Relaxed structures: Fm-3m Co(111) on R-3m B(10-11)

4 cells of Co(111) on 1 of B(10-11), with [1-10] along [1-210]; the film is strained by +2.6% and −1.1% in the plane and −0.8% along its normal. The learned potential PET-MAD placed the film on the substrate, for up to three pairs of terminations. DFT then relaxed up to 6 Å on each side of the interface, with the rest of the substrate held and the rest of the film rigid, and the same atoms of each slab alone.

The interface (B48Co24), relaxed in r2SCAN+rVV10:
72
Lattice="4.896 0 0 -2.448 4.4025 0 0 0 40.32" pbc="T T F"
B 2.449 1.077 7.048
B 2.45 2.673 7.096
B -0.899 1.881 7.486
B 0.896 1.88 7.484
B 1.558 0.407 8.344
B 3.336 0.406 8.345
B -1.572 3.313 8.411
B 1.574 3.313 8.41
B -1.005 1.838 9.276
B 1.007 1.838 9.276
B 2.448 0.91 9.76
B 2.448 2.693 9.846
B 0.001 2.365 10.882
B 0 4.169 10.976
B -1.443 3.222 11.459
B 1.443 3.222 11.459
B -0.871 1.752 12.306
B 0.871 1.752 12.306
B 1.577 0.247 12.386
B 3.319 0.247 12.386
B -1.443 3.18 13.232
B 1.443 3.18 13.232
B 0 2.237 13.735
B 0 4.024 13.826
B 2.448 3.739 14.881
B 0 1.123 14.973
B 1.443 0.18 15.475
B 3.453 0.18 15.475
B -1.577 3.114 16.321
B 1.577 3.114 16.321
B -0.871 1.608 16.401
B 0.871 1.608 16.401
B 1.443 0.139 17.248
B 3.453 0.139 17.248
B 2.452 3.599 17.739
B 0.005 0.98 17.84
B 2.464 0.683 18.879
B 2.464 2.482 18.963
B 1.027 1.531 19.447
B 3.896 1.533 19.466
B 1.6 0.067 20.316
B 3.327 0.071 20.326
B -1.558 2.966 20.381
B 1.589 2.971 20.373
B 0.955 1.506 21.188
B 3.975 1.511 21.237
B 2.447 0.602 21.78
B 2.447 2.398 21.814
Co 1.064 1.437 23.352
Co 3.544 1.44 23.434
Co -0.144 3.663 23.407
Co 2.311 3.675 23.441
Co 1.121 0.03 25.374
Co 3.546 0.017 25.389
Co -0.108 2.204 25.384
Co 2.335 2.228 25.361
Co -0.1 0.791 27.394
Co 2.348 0.795 27.393
Co -1.323 2.996 27.387
Co 1.126 2.994 27.396
Co 1.128 1.565 29.401
Co 3.576 1.565 29.401
Co -0.096 3.767 29.401
Co 2.352 3.767 29.401
Co 1.128 0.098 31.406
Co 3.576 0.098 31.406
Co -0.096 2.299 31.406
Co 2.352 2.299 31.406
Co -0.096 0.832 33.412
Co 2.352 0.832 33.412
Co -1.32 3.033 33.412
Co 1.128 3.033 33.412

The strained slab of Fm-3m Co(111) alone (Co24), relaxed in r2SCAN+rVV10:
24
Lattice="4.896 0 0 -2.448 4.4025 0 0 0 23.04" pbc="T T F"
Co 1.158 1.443 6.548
Co 3.605 1.443 6.548
Co -0.067 3.645 6.548
Co 2.381 3.645 6.548
Co -0.069 2.198 8.483
Co 2.379 2.198 8.483
Co -1.293 4.399 8.483
Co 1.155 4.399 8.483
Co -0.071 0.747 10.516
Co 2.377 0.747 10.516
Co -1.295 2.948 10.516
Co 1.153 2.948 10.516
Co 1.151 1.488 12.523
Co 3.599 1.488 12.523
Co -0.072 3.689 12.523
Co 2.376 3.689 12.523
Co 1.151 0.02 14.528
Co 3.599 0.02 14.528
Co -0.073 2.222 14.528
Co 2.375 2.222 14.528
Co -0.073 0.754 16.534
Co 2.375 0.754 16.534
Co -1.296 2.955 16.534
Co 1.151 2.955 16.534
